Relaxed point defects in MnSiCo2 (Fm-3m)

Each is one defect in a periodic cell, named by the atoms that it adds and removes. Nearby atoms may have rearranged, and its site needn't be the most stable one. Unless it was free, the lattice is the bulk crystal's, which may come from another functional.

One Co vacancy (Co31Mn16Si16, net moment 77 μB), relaxed in r2SCAN:
63
Lattice="-5.584 5.584 -5.584 5.584 5.584 -5.584 5.584 -5.584 -5.584" pbc="T T T"
Co 4.198 4.198 -15.355
Si 2.794 2.794 -13.955
Mn 5.575 2.788 -13.952
Mn 2.788 5.575 -13.952
Co 4.178 1.395 -12.554
Co 1.395 4.178 -12.554
Co 4.168 4.168 -12.544
Si 2.789 0.003 -11.165
Si 0.003 2.789 -11.165
Si 5.579 2.794 -11.17
Si 2.794 5.579 -11.17
Mn 5.575 5.575 -11.164
Mn 0.106 0.106 -11.062
Mn 2.686 2.686 -11.062
Co 4.178 -1.386 -9.773
Co 4.235 1.396 -9.772
Co 6.98 1.396 -9.772
Co 9.725 1.396 -9.772
Co -1.386 4.178 -9.773
Co 1.396 4.235 -9.772
Co 4.178 4.178 -9.771
Co 1.396 6.98 -9.772
Co 1.396 9.725 -9.772
Mn 2.686 0.106 -8.482
Mn 0.106 2.686 -8.482
Si 2.794 -2.787 -8.374
Mn 5.575 -2.783 -8.381
Si 0.003 0.003 -8.379
Si 5.579 -0.002 -8.374
Si -2.787 2.794 -8.374
Si 2.789 2.789 -8.379
Mn 5.589 2.801 -8.367
Mn -2.783 5.575 -8.381
Si -0.002 5.579 -8.374
Mn 2.801 5.589 -8.367
Si 5.582 5.582 -8.371
Co 4.198 -4.187 -6.97
Co 1.395 -1.386 -6.99
Co 4.168 -1.376 -7
Co -1.386 1.395 -6.99
Co 4.178 1.397 -6.99
Co 6.98 1.396 -6.98
Co -4.187 4.198 -6.97
Co -1.376 4.168 -7
Co 1.397 4.178 -6.99
Co 4.208 4.208 -6.96
Co 1.396 6.98 -6.98
Co 1.396 1.396 -6.933
Mn 2.788 -2.783 -5.593
Si 2.794 -0.002 -5.589
Mn 5.575 0.004 -5.593
Mn -2.783 2.788 -5.593
Si -0.002 2.794 -5.589
Mn 2.801 2.801 -5.58
Si 5.582 2.797 -5.586
Mn 0.004 5.575 -5.593
Si 2.797 5.582 -5.586
Co 1.396 -1.396 -4.188
Co -1.396 1.396 -4.188
Co 1.396 1.396 -4.188
Co 4.188 1.396 -4.188
Co 1.396 4.188 -4.188
Co 1.396 1.396 -1.443

One Mn vacancy (Co32Mn15Si16, net moment 79 μB), relaxed in r2SCAN:
63
Lattice="-5.584 5.584 -5.584 5.584 5.584 -5.584 5.584 -5.584 -5.584" pbc="T T T"
Co 4.221 4.221 -15.365
Si 5.582 5.582 -13.932
Co 4.178 4.178 -12.577
Co 6.977 4.177 -12.571
Co 4.177 6.977 -12.571
Mn 5.57 0.001 -11.167
Mn 2.773 2.773 -11.179
Si 5.577 2.786 -11.173
Mn 8.364 2.784 -11.166
Mn 0.001 5.57 -11.167
Si 2.786 5.577 -11.173
Mn 2.784 8.364 -11.166
Co 1.33 1.33 -9.838
Co 4.18 1.401 -9.767
Co 6.95 1.411 -9.757
Co 9.786 1.365 -9.803
Co 1.401 4.18 -9.767
Co 4.181 4.181 -9.822
Co 6.964 4.179 -9.768
Co 1.411 6.95 -9.757
Co 4.179 6.964 -9.768
Co 1.365 9.786 -9.803
Mn 2.773 -0.01 -8.395
Si 5.577 -0.005 -8.383
Mn 8.364 0.002 -8.384
Mn -0.01 2.773 -8.395
Si 2.79 2.79 -8.378
Si 8.36 2.787 -8.381
Si -0.005 5.577 -8.383
Si 5.583 5.583 -8.423
Mn 0.002 8.364 -8.384
Si 2.787 8.36 -8.381
Mn 5.476 2.88 -8.288
Mn 2.88 5.476 -8.288
Co 4.178 -1.409 -6.99
Co 6.977 -1.403 -6.991
Co 4.181 1.346 -6.987
Co 1.401 1.401 -6.988
Co 6.964 1.401 -6.989
Co -1.409 4.178 -6.99
Co 1.346 4.181 -6.987
Co -1.403 6.977 -6.991
Co 1.401 6.964 -6.989
Co 4.221 -4.197 -6.947
Co -4.197 4.221 -6.947
Mn 2.88 2.88 -5.692
Co 5.48 5.48 -5.688
Si 5.582 -2.764 -5.586
Mn 0.001 0.001 -5.598
Si 2.786 -0.005 -5.591
Si 5.583 2.745 -5.585
Si -0.005 2.786 -5.591
Si -2.764 5.582 -5.586
Si 2.745 5.583 -5.585
Co 4.177 -1.403 -4.191
Co 1.411 1.411 -4.219
Co 4.179 1.401 -4.204
Co -1.403 4.177 -4.191
Co 1.401 4.179 -4.204
Mn 2.784 0.002 -2.804
Mn 0.002 2.784 -2.804
Si 2.787 2.787 -2.808
Co 1.365 1.365 -1.382

One Si vacancy (Co32Mn16Si15, net moment 82 μB), relaxed in r2SCAN:
63
Lattice="-5.584 5.584 -5.584 5.584 5.584 -5.584 5.584 -5.584 -5.584" pbc="T T T"
Si 5.578 5.578 -13.96
Co 6.978 4.142 -12.562
Co 4.201 4.201 -12.565
Co 4.141 6.978 -12.562
Mn 5.578 -0.001 -11.162
Si 8.377 0.001 -11.161
Mn 2.805 2.805 -11.182
Si 5.586 2.794 -11.17
Mn -0.002 5.578 -11.162
Si 2.794 5.586 -11.17
Si 0.001 8.377 -11.161
Co 1.392 -1.392 -9.763
Co 4.17 -1.381 -9.753
Co -1.392 1.392 -9.763
Co 1.41 1.41 -9.796
Co 4.177 1.398 -9.761
Co 6.982 1.393 -9.774
Co -1.381 4.17 -9.753
Co 1.398 4.178 -9.761
Co 4.213 4.213 -9.796
Co 1.393 6.982 -9.774
Mn 5.575 -2.786 -8.37
Si 5.585 -0.007 -8.377
Mn 8.37 -0.009 -8.382
Co 2.785 2.785 -8.369
Mn 5.599 2.805 -8.388
Mn -2.786 5.576 -8.37
Si -0.007 5.585 -8.377
Mn 2.805 5.599 -8.388
Mn -0.009 8.37 -8.382
Mn 2.704 0.064 -8.288
Mn 0.064 2.705 -8.288
Co 4.19 -4.187 -6.976
Co 4.179 -1.392 -6.976
Co 6.977 -1.394 -6.981
Co 4.212 1.41 -6.993
Co 6.978 1.393 -6.977
Co -4.187 4.19 -6.976
Co -1.392 4.18 -6.976
Co 1.41 4.213 -6.993
Co 4.177 4.178 -6.981
Co -1.394 6.977 -6.981
Co 1.393 6.978 -6.977
Mn 0.108 0.109 -5.692
Mn 2.798 -2.798 -5.575
Si 5.577 -2.791 -5.585
Si 2.792 -0.006 -5.578
Mn 2.704 2.705 -5.647
Mn -2.798 2.798 -5.575
Si -0.006 2.792 -5.578
Si -2.791 5.578 -5.585
Mn 5.578 5.578 -5.582
Co 1.397 -1.383 -4.201
Co -1.383 1.397 -4.201
Co 4.179 1.392 -4.192
Co 1.392 4.18 -4.192
Co 4.17 4.17 -4.202
Co 1.394 1.394 -4.141
Si 2.792 -2.792 -2.792
Si 0.002 0.002 -2.794
Si -2.792 2.792 -2.792
Si 2.792 2.792 -2.792
Co 1.393 1.393 -1.394
